Relaxed surfaces of TiSb (P63/mmc)

Miller indices refer to the conventional cell with roughly a = 4.1 Å, c = 6.3 Å. A slab's termination, or an adsorbate's site, needn't be the most stable one. Unless it was free, the lattice is the bulk crystal's, which may come from another functional.

A (10-10) slab (8 Sb and 8 Ti atoms), relaxed in RPBE with the first 8 atoms held:
16
Lattice="4.0931 0 0 0 6.2723 0 0 0 27.7057" pbc="T T F"
Sb 0 4.704 5.999
Ti 2.047 3.27 7.296
Ti 2.047 6.138 7.296
Sb 0 1.568 8.406
Sb 2.047 4.704 9.647
Ti 0 0 10.829
Ti 0 3.136 10.829
Sb 2.047 1.568 12.012
Sb 0 4.704 13.184
Ti 2.047 3.168 14.383
Ti 2.047 6.24 14.383
Sb 0 1.568 15.481
Sb 2.047 4.704 16.794
Ti 0 0.15 17.851
Ti 0 2.986 17.851
Sb 2.047 1.568 19.171

A (10-10) slab with H added as an adsorbate (1 H, 16 Sb and 16 Ti atoms), relaxed in RPBE with the first 16 atoms held:
33
Lattice="4.0931 6.2723 0 -4.0931 6.2723 0 0 0 27.7057" pbc="T T F"
Sb 0 4.704 5.999
Sb 0 10.976 5.999
Ti -2.047 3.27 7.296
Ti 2.047 3.27 7.296
Ti -2.047 6.138 7.296
Ti 2.047 6.138 7.296
Sb 0 1.568 8.406
Sb 0 7.84 8.406
Sb -2.047 4.704 9.647
Sb 2.047 4.704 9.647
Ti 0 0 10.829
Ti 0 3.136 10.829
Ti 0 6.272 10.829
Ti 0 9.408 10.829
Sb -2.047 7.84 12.012
Sb 2.047 7.84 12.012
Sb 0 4.704 13.175
Sb 0 10.976 13.209
Ti -2.009 3.142 14.378
Ti 2.009 3.142 14.378
Ti -2.009 6.266 14.378
Ti 2.009 6.266 14.378
Sb 0 1.51 15.557
Sb 0 7.899 15.557
Sb -2.003 4.704 16.752
Sb 2.003 4.704 16.752
Ti 0 2.982 17.886
Ti 0 6.426 17.886
Ti 0 9.441 17.968
Ti 0 12.512 17.968
Sb -2.047 7.84 19.142
Sb 2.047 7.84 19.142
H 0 10.976 19.1

A (10-10) slab (16 Sb and 16 Ti atoms), relaxed in RPBE with the first 16 atoms held:
32
Lattice="4.0931 6.2723 0 -4.0931 6.2723 0 0 0 27.7057" pbc="T T F"
Sb 0 4.704 5.999
Sb 0 10.976 5.999
Ti -2.047 3.27 7.296
Ti 2.047 3.27 7.296
Ti -2.047 6.138 7.296
Ti 2.047 6.138 7.296
Sb 0 1.568 8.406
Sb 0 7.84 8.406
Sb -2.047 4.704 9.647
Sb 2.047 4.704 9.647
Ti 0 0 10.829
Ti 0 3.136 10.829
Ti 0 6.272 10.829
Ti 0 9.408 10.829
Sb -2.047 7.84 12.012
Sb 2.047 7.84 12.012
Sb 0 4.704 13.184
Sb 0 10.976 13.188
Ti -2.043 3.169 14.385
Ti 2.043 3.169 14.385
Ti -2.043 6.24 14.385
Ti 2.043 6.24 14.385
Sb 0 1.563 15.485
Sb 0 7.845 15.485
Sb -2.046 4.704 16.797
Sb 2.046 4.704 16.797
Ti 0 0.142 17.847
Ti 0 2.989 17.848
Ti 0 6.419 17.848
Ti 0 9.266 17.847
Sb -2.047 7.84 19.156
Sb 2.047 7.84 19.156
